Relaxed surfaces of Ca2MgO2Mn2P2 (I4/mmm)

Miller indices refer to the conventional cell with roughly a = 3.9 Å, c = 17.4 Å. A slab's termination, or an adsorbate's site, needn't be the most stable one. Unless it was free, the lattice is the bulk crystal's, which may come from another functional.

A (105) slab (8 Ca, 4 Mg, 8 Mn, 8 O and 8 P atoms), relaxed in r2SCAN with the first 13 atoms held:
36
Lattice="3.9588 0 0 -1.9794 13.2577 0 0 0 26.2148" pbc="T T F"
O 1.979 8.825 11.461
Mn 0 1.457 12.12
P 1.979 12.302 12.388
Ca 0 9.801 12.556
O 0 7.347 12.778
Mg 1.979 7.347 12.778
Ca 0 4.893 13
P 1.979 2.392 13.169
Mn 0 13.237 13.437
O 1.979 5.869 14.095
Mn 1.979 11.759 14.754
P 1.979 9.347 15.022
Ca 0 6.845 15.19
O 0 13.225 7.529
Mg 0 0.243 7.746
Ca 0 11.014 7.836
O 1.979 11.792 8.821
Mn 0 4.405 9.552
P 0 2.017 9.754
O 0 10.138 9.977
Ca 0 12.938 10.045
Mg 1.979 10.388 10.241
P 1.979 5.417 10.402
Ca 0 7.764 10.477
Mn 1.979 2.983 10.788
O 0 4.335 15.36
Mg 1.979 4.325 15.37
Ca 0 1.816 15.691
P 0 12.726 15.728
Mn 0 10.31 16.069
O 1.979 2.933 16.845
Mn 1.979 8.757 17.399
Ca 0 4.081 17.636
P 1.979 6.306 17.703
P 0 9.584 18.331
Mn 0 7.271 18.584

A (107) slab (20 Ca, 10 Mg, 20 Mn, 20 O and 20 P atoms), relaxed in r2SCAN with the first 34 atoms held:
90
Lattice="3.9588 0 0 0 32.8512 0 0 0 25.6503" pbc="T T F"
Mn 1.979 2.369 11.231
Mn 0 18.794 11.231
P 1.979 4.793 11.353
P 0 21.219 11.353
Ca 0 7.289 11.588
Ca 1.979 23.715 11.588
O 0 9.747 11.762
Mg 1.979 9.747 11.762
Mg 0 26.172 11.762
O 1.979 26.172 11.762
Ca 0 12.204 11.936
Ca 1.979 28.63 11.936
P 1.979 14.7 12.171
P 0 31.126 12.171
Mn 0 0.699 12.294
Mn 1.979 17.125 12.294
O 1.979 8.077 12.825
O 0 24.502 12.825
Mn 0 15.455 13.357
Mn 1.979 31.88 13.357
P 1.979 1.454 13.479
P 0 17.879 13.479
Ca 0 3.95 13.714
Ca 1.979 20.375 13.714
O 0 6.407 13.888
Mg 1.979 6.407 13.888
Mg 0 22.833 13.888
O 1.979 22.833 13.888
Ca 0 8.865 14.062
Ca 1.979 25.29 14.062
P 1.979 11.361 14.297
P 0 27.786 14.297
Mn 1.979 13.785 14.42
Mn 0 30.211 14.42
O 1.979 0.493 7.372
Mg 0 32.803 7.527
P 0 4.85 7.919
P 1.979 21.314 7.917
Ca 1.979 2.588 7.984
Mn 0 7.26 8.109
Ca 0 19.184 8.117
Mn 1.979 23.723 8.088
O 1.979 14.838 8.707
O 0 31.309 8.689
Mn 1.979 5.694 9.062
P 1.979 8.137 9.104
Mn 0 22.164 9.086
P 0 24.596 9.08
Ca 0 15.279 9.437
Ca 0 10.556 9.561
Mg 1.979 13.105 9.576
Ca 1.979 26.988 9.563
Mg 0 29.557 9.605
Ca 1.979 31.793 9.614
O 0 12.885 9.716
O 1.979 29.38 9.706
P 0 1.658 10.024
P 1.979 18.12 9.969
Mn 0 4.076 10.205
Mn 1.979 20.522 10.215
O 1.979 11.318 10.596
O 0 27.753 10.566
O 1.979 4.827 15.084
O 0 21.261 15.054
Mn 0 12.057 15.435
Mn 1.979 28.503 15.445
P 1.979 30.921 15.627
P 0 14.459 15.682
O 0 3.199 15.945
O 1.979 19.694 15.934
Ca 0 0.786 16.036
Mg 1.979 3.022 16.045
Ca 0 5.591 16.087
Mg 0 19.475 16.075
Ca 1.979 22.023 16.09
Ca 1.979 17.301 16.213
P 0 24.442 16.547
P 1.979 7.983 16.571
Mn 1.979 10.415 16.564
Mn 0 26.886 16.588
O 0 17.741 16.943
O 1.979 1.271 16.961
Ca 1.979 13.395 17.533
Mn 1.979 25.319 17.541
Mn 0 8.857 17.562
P 0 11.265 17.733
P 1.979 27.729 17.732
Ca 0 29.991 17.666
Mg 1.979 32.627 18.123
O 0 32.087 18.278

A (105) slab (8 Ca, 4 Mg, 8 Mn, 8 O and 8 P atoms, net moment 0.1 μB), relaxed in r2SCAN with the first 13 atoms held:
36
Lattice="3.9588 0 0 -1.9794 13.2577 0 0 0 25.9927" pbc="T T F"
O 1.979 2.914 11.239
Mn 1.979 8.804 11.898
P 1.979 6.391 12.165
Ca 0 3.89 12.334
O 0 1.436 12.556
Mg 1.979 1.436 12.556
Ca 1.979 12.241 12.778
P 0 9.739 12.947
Mn 0 7.326 13.215
O 0 13.216 13.873
Mn 1.979 5.849 14.532
P 1.979 3.436 14.8
Ca 0 0.935 14.968
Ca 0 4.904 7.695
O 1.979 5.772 8.442
Mn 1.979 11.719 9.345
P 1.979 9.335 9.547
O 0 4.26 9.805
Ca 0 7.088 9.83
Mg 1.979 4.499 10.035
P 0 12.755 10.183
Ca 0 1.819 10.268
Mn 0 10.316 10.567
O 1.979 11.709 15.122
Mg 0 11.727 15.171
Ca 1.979 9.233 15.38
P 0 6.805 15.539
Mn 0 4.378 15.866
O 0 10.229 16.46
Mn 1.979 2.778 17.174
P 1.979 0.32 17.491
Ca 1.979 11.203 17.479
Mg 0 8.626 17.643
O 1.979 8.935 17.847
P 0 3.602 18.109
Mn 0 1.276 18.363

A (106) slab (18 Ca, 9 Mg, 18 Mn, 18 O and 18 P atoms, net moment 0.3 μB), relaxed in r2SCAN with the first 36 atoms held:
81
Lattice="3.9588 0 0 0 29.5882 0 0 0 28" pbc="T T F"
Mn 1.979 1.534 12.231
O 0 8.931 12.231
Mn 1.979 16.328 12.231
P 1.979 18.755 12.179
Ca 0 21.261 12.234
O 0 23.725 12.231
Mg 1.979 23.725 12.231
Ca 0 26.188 12.228
P 1.979 28.695 12.283
P 0 2.371 13.359
Ca 1.979 4.878 13.414
Mg 0 7.342 13.411
O 1.979 7.342 13.411
Ca 1.979 9.805 13.408
Mn 0 14.739 13.411
O 1.979 22.136 13.411
Mn 0 29.533 13.411
P 0 12.312 13.463
P 1.979 15.577 14.539
O 0 5.752 14.592
Mn 1.979 13.15 14.592
Ca 0 18.083 14.594
O 0 20.547 14.592
Mg 1.979 20.547 14.592
Ca 0 23.01 14.589
P 1.979 25.517 14.644
Mn 1.979 27.944 14.592
P 0 28.782 15.72
Ca 1.979 1.7 15.775
Mg 0 4.163 15.772
O 1.979 4.163 15.772
Ca 1.979 6.627 15.769
P 0 9.133 15.824
Mn 0 11.56 15.772
O 1.979 18.958 15.772
Mn 0 26.355 15.772
Mn 1.979 8.091 7.613
P 1.979 5.768 7.686
P 0 8.957 8.553
Mn 0 6.493 8.676
O 1.979 13.579 8.662
Ca 1.979 11.295 8.82
Mn 0 21.205 8.807
Mg 0 13.865 8.895
P 0 18.869 8.866
Mn 1.979 4.808 9.81
P 1.979 22.09 9.752
O 0 26.732 9.81
O 0 12.162 9.932
Mn 1.979 19.611 9.868
Ca 0 24.437 9.955
Mg 1.979 27.032 10.042
P 1.979 2.486 10.089
P 0 5.597 10.957
Ca 1.979 8.08 11.028
Mn 0 17.913 11.036
Mn 0 3.2 11.059
Mg 0 10.545 11.08
O 1.979 10.552 11.107
Ca 1.979 13.043 11.094
P 0 15.473 11.145
O 1.979 25.34 11.094
Mn 1.979 10.024 16.812
Ca 0 14.659 16.806
Mg 1.979 17.271 16.833
Ca 0 19.953 16.838
P 1.979 12.422 16.887
Mn 1.979 24.737 16.966
O 0 2.668 17.128
O 0 17.512 17.091
P 1.979 22.278 17.125
Mg 0 0.84 18.002
Ca 1.979 27.885 17.984
O 1.979 1.002 18.15
Ca 1.979 3.411 18.121
Mn 0 23.232 18.053
P 0 25.63 18.07
O 1.979 15.873 18.311
Ca 0 16.665 19.126
O 0 29.108 19.53
Ca 1.979 0.334 20.299

A (112) slab (8 Ca, 4 Mg, 8 Mn, 8 O and 8 P atoms), relaxed in r2SCAN with the first 14 atoms held:
36
Lattice="5.5986 0 0 0 9.2547 0 0 0 25.6928" pbc="T T F"
Ca 0 7.01 11.069
Mn 1.4 3.781 11.512
Mn 4.199 3.781 11.512
Mg 2.799 8.408 11.512
Ca 0 0.551 11.956
P 2.799 2.018 12.421
O 1.4 7.985 12.846
O 4.199 7.985 12.846
P 0 4.697 13.271
Ca 2.799 6.163 13.737
Mn 1.4 2.934 14.18
Mn 4.199 2.934 14.18
Mg 0 7.561 14.18
Ca 2.799 8.959 14.624
O 1.806 0.272 7.809
P 5.561 6.409 8.045
Ca 2.754 7.698 8.347
Mg 0.179 9.121 8.79
Mn 1.307 4.734 8.892
Mn 4.23 4.724 8.889
Ca 2.679 1.385 9.392
P 5.566 2.895 9.71
O 4.12 8.888 9.953
O 1.286 8.836 10.364
P 2.784 5.537 10.607
P 5.583 1.177 15.086
O 4.085 7.133 15.329
O 1.321 7.081 15.74
P 2.767 3.819 15.983
Ca 5.479 5.329 16.301
Mn 1.43 1.99 16.804
Mn 4.106 1.981 16.8
Mg 2.978 6.848 16.903
Ca 5.554 8.271 17.346
P 2.762 0.306 17.648
O 4.606 6.443 17.884
